Relaxed structures from a DFT study of SiCl3OH adsorbed on Mo/Si-terminated tetragonal MoSi2(110)

They can include metastable forms and reference structures, such as a clean host or a free molecule. Learned potentials proposed many of the starting structures, and made any amorphous part.

A slab (Cl3HMo28OSi57), relaxed in rev-vdW-DF2 with the first 42 atoms held:
90
Lattice="12.0174 0 0 -6.0044 10.4182 0 0 0 25" pbc="T T F"
Si 10.746 0.245 6
Mo 8.155 0.744 6
Si 5.564 1.243 6
Si 3.021 1.733 6
Mo 0.43 2.232 6
Si 9.857 2.732 6
Si 7.314 3.222 6
Mo 4.723 3.721 6
Si 2.132 4.22 6
Si -0.411 4.71 6
Mo -3.002 5.209 6
Si 6.424 5.708 6
Si 3.881 6.198 6
Mo 1.29 6.697 6
Si -1.301 7.197 6
Si -3.844 7.686 6
Mo 5.583 8.186 6
Si 2.992 8.685 6
Si 0.449 9.175 6
Mo -2.142 9.674 6
Si -4.733 10.173 6
Mo 0 0 8.274
Si 9.426 0.499 8.274
Si 6.884 0.989 8.274
Mo 4.293 1.488 8.274
Si 1.702 1.988 8.274
Si -0.841 2.477 8.274
Mo 8.585 2.977 8.274
Si 5.994 3.476 8.274
Si 3.451 3.966 8.274
Mo 0.86 4.465 8.274
Si -1.731 4.964 8.274
Si 7.744 5.454 8.274
Mo 5.153 5.953 8.274
Si 2.562 6.452 8.274
Si 0.019 6.942 8.274
Mo -2.572 7.441 8.274
Si 6.854 7.941 8.274
Si 4.312 8.431 8.274
Mo 1.721 8.93 8.274
Si -0.871 9.429 8.274
Si -3.413 9.919 8.274
Mo 8.16 0.746 10.511
Mo 0.429 2.248 10.522
Mo -3.001 5.205 10.514
Mo 1.285 6.688 10.518
Mo 5.585 8.178 10.522
Mo -2.137 9.678 10.52
Si 10.746 0.247 10.56
Si 5.572 1.238 10.571
Si 3.029 1.733 10.578
Si 9.857 2.732 10.57
Si 7.315 3.221 10.565
Mo 4.725 3.72 10.554
Si 2.128 4.221 10.598
Si -0.42 4.713 10.573
Si 6.432 5.71 10.575
Si 3.892 6.195 10.575
Si -1.3 7.194 10.561
Si -3.847 7.684 10.567
Si 2.994 8.688 10.559
Si 0.448 9.176 10.566
Si -4.732 10.172 10.553
Mo 0.005 0.01 12.703
Mo 8.578 2.971 12.722
Mo -2.569 7.438 12.71
Mo 1.723 8.926 12.712
Si 9.404 0.505 12.823
Si 6.91 0.98 12.809
Mo 4.283 1.448 12.774
Si 1.672 1.973 12.774
Si -0.83 2.462 12.824
Si 5.986 3.479 12.811
Mo 0.853 4.472 12.784
Si -1.761 4.96 12.831
Si 7.779 5.455 12.823
Mo 5.151 5.992 12.776
Si 2.541 6.477 12.76
Si 0.035 6.967 12.817
Si 6.835 7.969 12.825
Si 4.334 8.47 12.809
Si -0.894 9.397 12.821
Si -3.406 9.882 12.805
Si 3.469 3.955 12.971
Cl 3.96 1.631 15.286
Cl 4.706 5.967 15.315
Si 3.422 4.051 15.399
Cl 1.156 4.47 15.371
O 3.624 4.013 17.039
H 3.36 3.191 17.483

A slab (Cl3HMo28OSi57), relaxed in rev-vdW-DF2 with the first 42 atoms held:
90
Lattice="12.0174 0 0 -6.0044 10.4182 0 0 0 25" pbc="T T F"
Si 10.746 0.245 6
Mo 8.155 0.744 6
Si 5.564 1.243 6
Si 3.021 1.733 6
Mo 0.43 2.232 6
Si 9.857 2.732 6
Si 7.314 3.222 6
Mo 4.723 3.721 6
Si 2.132 4.22 6
Si -0.411 4.71 6
Mo -3.002 5.209 6
Si 6.424 5.708 6
Si 3.881 6.198 6
Mo 1.29 6.697 6
Si -1.301 7.197 6
Si -3.844 7.686 6
Mo 5.583 8.186 6
Si 2.992 8.685 6
Si 0.449 9.175 6
Mo -2.142 9.674 6
Si -4.733 10.173 6
Mo 0 0 8.274
Si 9.426 0.499 8.274
Si 6.884 0.989 8.274
Mo 4.293 1.488 8.274
Si 1.702 1.988 8.274
Si -0.841 2.477 8.274
Mo 8.585 2.977 8.274
Si 5.994 3.476 8.274
Si 3.451 3.966 8.274
Mo 0.86 4.465 8.274
Si -1.731 4.964 8.274
Si 7.744 5.454 8.274
Mo 5.153 5.953 8.274
Si 2.562 6.452 8.274
Si 0.019 6.942 8.274
Mo -2.572 7.441 8.274
Si 6.854 7.941 8.274
Si 4.312 8.431 8.274
Mo 1.721 8.93 8.274
Si -0.871 9.429 8.274
Si -3.413 9.919 8.274
Mo 8.152 0.733 10.524
Mo 0.433 2.225 10.522
Mo 4.729 3.727 10.524
Mo -3 5.209 10.514
Mo 1.287 6.711 10.514
Mo -2.139 9.67 10.513
Si 10.755 0.248 10.577
Si 5.568 1.244 10.565
Si 3.022 1.732 10.567
Si 9.86 2.734 10.564
Si 7.314 3.221 10.568
Si 2.135 4.219 10.555
Si -0.412 4.71 10.558
Si 6.427 5.703 10.584
Si 3.895 6.196 10.576
Si -1.298 7.194 10.568
Si -3.838 7.684 10.554
Mo 5.581 8.187 10.551
Si 2.983 8.686 10.584
Si 0.438 9.178 10.571
Si -4.724 10.179 10.575
Mo 4.302 1.487 12.712
Mo 8.589 2.97 12.715
Mo 0.864 4.477 12.7
Si 2.523 6.429 12.746
Mo -2.578 7.432 12.718
Mo 0.024 0.032 12.782
Si 9.405 0.52 12.788
Si 6.906 1.001 12.83
Si 1.695 2.022 12.818
Si -0.811 2.506 12.823
Si 5.974 3.466 12.831
Si 3.465 3.94 12.82
Si -1.75 4.965 12.825
Si 7.772 5.438 12.826
Mo 5.139 5.932 12.792
Si 0.029 6.922 12.818
Si 6.877 7.939 12.768
Mo 1.714 8.925 12.776
Si -0.903 9.424 12.835
Si -3.366 9.922 12.821
Si 4.309 8.483 12.9
O 4.831 6.486 15.032
Si 4.369 8.146 15.282
Cl 2.065 8.633 15.326
Cl 5.859 10.133 15.284
H 4.966 5.902 15.803
Cl 4.501 8.071 17.385

A slab (Cl3HMo28OSi57), relaxed in rev-vdW-DF2 with the first 42 atoms held:
90
Lattice="12.0174 0 0 -6.0044 10.4182 0 0 0 25" pbc="T T F"
Si 10.746 0.245 6
Mo 8.155 0.744 6
Si 5.564 1.243 6
Si 3.021 1.733 6
Mo 0.43 2.232 6
Si 9.857 2.732 6
Si 7.314 3.222 6
Mo 4.723 3.721 6
Si 2.132 4.22 6
Si -0.411 4.71 6
Mo -3.002 5.209 6
Si 6.424 5.708 6
Si 3.881 6.198 6
Mo 1.29 6.697 6
Si -1.301 7.197 6
Si -3.844 7.686 6
Mo 5.583 8.186 6
Si 2.992 8.685 6
Si 0.449 9.175 6
Mo -2.142 9.674 6
Si -4.733 10.173 6
Mo 0 0 8.274
Si 9.426 0.499 8.274
Si 6.884 0.989 8.274
Mo 4.293 1.488 8.274
Si 1.702 1.988 8.274
Si -0.841 2.477 8.274
Mo 8.585 2.977 8.274
Si 5.994 3.476 8.274
Si 3.451 3.966 8.274
Mo 0.86 4.465 8.274
Si -1.731 4.964 8.274
Si 7.744 5.454 8.274
Mo 5.153 5.953 8.274
Si 2.562 6.452 8.274
Si 0.019 6.942 8.274
Mo -2.572 7.441 8.274
Si 6.854 7.941 8.274
Si 4.312 8.431 8.274
Mo 1.721 8.93 8.274
Si -0.871 9.429 8.274
Si -3.413 9.919 8.274
Mo 8.149 0.741 10.521
Mo 0.428 2.24 10.522
Mo 4.73 3.732 10.519
Mo -3.004 5.213 10.514
Mo 1.287 6.698 10.549
Mo 5.585 8.169 10.521
Mo -2.146 9.671 10.512
Si 10.745 0.247 10.553
Si 5.565 1.242 10.568
Si 3.019 1.729 10.559
Si 9.859 2.735 10.566
Si 7.312 3.224 10.564
Si 2.118 4.222 10.571
Si -0.421 4.709 10.573
Si 6.432 5.706 10.577
Si 3.888 6.197 10.601
Si -1.302 7.196 10.565
Si -3.844 7.686 10.572
Si 2.98 8.688 10.572
Si 0.439 9.181 10.572
Si -4.733 10.17 10.56
Mo 4.291 1.49 12.712
Mo 8.583 2.983 12.71
Si 3.465 3.931 12.749
Mo -2.565 7.443 12.722
Mo 6.009 10.41 12.703
Si 9.416 0.54 12.809
Si 6.908 1.02 12.828
Si 1.678 1.947 12.81
Si -0.822 2.448 12.825
Si 5.975 3.461 12.828
Mo 0.862 4.431 12.781
Si -1.762 4.964 12.821
Si 7.771 5.458 12.833
Mo 5.147 5.951 12.792
Si 0.028 6.941 12.817
Si 6.838 7.951 12.831
Si 4.337 8.46 12.754
Mo 1.733 8.963 12.777
Si -0.893 9.435 12.814
Si -3.39 9.91 12.825
Si 2.532 6.456 12.925
O 4.586 6.059 15.065
Cl 1.379 4.484 15.282
Si 2.901 6.381 15.302
Cl 2.166 8.71 15.277
H 5.174 5.955 15.838
Cl 2.937 6.382 17.406
